Relaxed structures: F-43m ScNiSb(100) on Ima2 Ba2In2O5(100)

2 cells of ScNiSb(100) on 1 of Ba2In2O5(100), with [001] along [001]; the film is strained by +0.7% and −1.7% in the plane and +0.4% along its normal. The learned potential PET-MAD placed the film on the substrate, for up to three pairs of terminations. DFT then relaxed up to 6 Å on each side of the interface, with the rest of the substrate held and the rest of the film rigid, and the same atoms of each slab alone.

The interface (12 Ba, 12 In, 16 Ni, 30 O, 16 Sb and 16 Sc atoms), relaxed in r2SCAN+rVV10:
102
Lattice="5.9602 0 0 0 6.109 0 0 0 64" pbc="T T F"
O 3.001 3.656 7.01
In 2.968 5.389 7.711
O 2.933 0.383 9.299
O 5.782 2.768 9.78
Ba 3.045 2.927 9.989
Ba 5.94 0.22 10.109
O 1.51 4.613 11.749
In 5.941 3.1 11.828
O 4.454 4.67 11.793
O 1.485 1.521 12.022
In 2.954 0.003 12.057
O 4.424 1.51 12.076
Ba 2.98 3.143 13.746
Ba 0 6.021 13.746
O 5.802 3.382 14.211
O 2.821 5.782 14.211
In 3.132 0.379 16.101
O 5.184 0.802 16.101
O 2.204 2.253 16.101
In 0.152 2.676 16.101
O 5.802 3.382 17.992
O 2.821 5.782 17.992
Ba 2.98 3.143 18.456
Ba 0 6.021 18.456
O 4.464 1.501 20.14
O 1.484 1.553 20.14
In 2.951 0 20.274
In 5.931 3.055 20.274
O 1.484 4.556 20.408
O 4.464 4.608 20.408
Ba 0 0.088 22.092
Ba 2.98 2.966 22.092
O 2.821 0.327 22.556
O 5.802 2.727 22.556
In 0.152 3.433 24.447
O 2.204 3.856 24.447
O 5.184 5.307 24.447
In 3.132 5.73 24.447
O 2.821 0.327 26.337
O 5.802 2.727 26.337
Ba 0 0.088 26.802
Ba 2.98 2.966 26.802
O 4.457 4.59 28.369
In 2.967 6.096 28.541
In 5.91 3.072 28.646
O 1.453 4.57 28.568
O 4.463 1.517 28.773
O 1.475 1.553 28.785
Ba 2.946 3.049 30.52
Ba 0.017 6.079 30.494
O 3.121 5.74 30.666
O 5.672 3.427 31.008
O 1.568 1.451 32.485
In 3.054 6.076 32.598
Ni 5.775 3.267 32.843
Sc 1.424 1.645 34.367
Sb 4.519 1.633 34.493
Sb 1.438 4.56 34.497
Sc 4.505 4.572 34.544
Ni 5.96 0.039 36.015
Ni 2.985 3.091 36.033
Sb 1.492 1.563 37.528
Sc 4.47 1.555 37.533
Sc 1.496 4.622 37.533
Sb 4.476 4.616 37.55
Ni 2.983 0.035 39.054
Ni 0.003 3.089 39.054
Sc 1.493 1.562 40.577
Sb 4.473 1.562 40.577
Sb 1.493 4.617 40.577
Sc 4.473 4.617 40.577
Ni 0.003 0.035 42.101
Ni 2.983 3.089 42.101
Sb 1.493 1.562 43.624
Sc 4.473 1.562 43.624
Sc 1.493 4.617 43.624
Sb 4.473 4.617 43.624
Ni 2.983 0.035 45.147
Ni 0.003 3.089 45.147
Sc 1.493 1.562 46.67
Sb 4.473 1.562 46.67
Sb 1.493 4.617 46.67
Sc 4.473 4.617 46.67
Ni 0.003 0.035 48.193
Ni 2.983 3.089 48.193
Sb 1.493 1.562 49.717
Sc 4.473 1.562 49.717
Sc 1.493 4.617 49.717
Sb 4.473 4.617 49.717
Ni 2.983 0.035 51.24
Ni 0.003 3.089 51.24
Sb 4.477 1.564 52.727
Sb 1.494 4.614 52.728
Sc 1.497 1.564 52.759
Sc 4.476 4.619 52.759
Ni 0.008 0.037 54.232
Ni 2.988 3.092 54.235
Sc 4.483 1.57 55.72
Sc 1.496 4.611 55.723
Sb 1.451 1.613 55.851
Sb 4.525 4.572 55.85
Ni 2.984 0.037 56.983

The strained slab of F-43m ScNiSb(100) alone (16 Ni, 16 Sb and 16 Sc atoms), relaxed in r2SCAN+rVV10:
48
Lattice="5.9602 0 0 0 6.109 0 0 0 38.4" pbc="T T F"
Ni 5.947 3.104 7.38
Sb 4.411 1.533 8.49
Sb 1.521 4.679 8.489
Sc 1.487 1.564 8.612
Sc 4.445 4.649 8.613
Ni 5.947 0.051 10.103
Ni 2.967 3.106 10.106
Sb 1.482 1.576 11.607
Sc 4.464 1.585 11.578
Sc 1.472 4.628 11.578
Sb 4.454 4.636 11.608
Ni 2.969 0.051 13.11
Ni 5.949 3.106 13.11
Sc 1.479 1.579 14.633
Sb 4.459 1.579 14.633
Sb 1.479 4.633 14.633
Sc 4.459 4.633 14.633
Ni 5.949 0.051 16.156
Ni 2.969 3.106 16.156
Sb 1.479 1.579 17.679
Sc 4.459 1.579 17.679
Sc 1.479 4.633 17.679
Sb 4.459 4.633 17.679
Ni 2.969 0.051 19.202
Ni 5.949 3.106 19.202
Sc 1.479 1.579 20.726
Sb 4.459 1.579 20.726
Sb 1.479 4.633 20.726
Sc 4.459 4.633 20.726
Ni 5.949 0.051 22.249
Ni 2.969 3.106 22.249
Sb 1.479 1.579 23.772
Sc 4.459 1.579 23.772
Sc 1.479 4.633 23.772
Sb 4.459 4.633 23.772
Ni 2.969 0.051 25.295
Ni 5.949 3.106 25.295
Sc 1.483 1.58 26.815
Sb 4.464 1.581 26.783
Sb 1.48 4.63 26.783
Sc 4.462 4.636 26.814
Ni 5.955 0.054 28.288
Ni 2.975 3.109 28.29
Sc 4.47 1.587 29.775
Sc 1.482 4.627 29.778
Sb 1.438 1.63 29.906
Sb 4.512 4.588 29.906
Ni 2.97 0.054 31.039
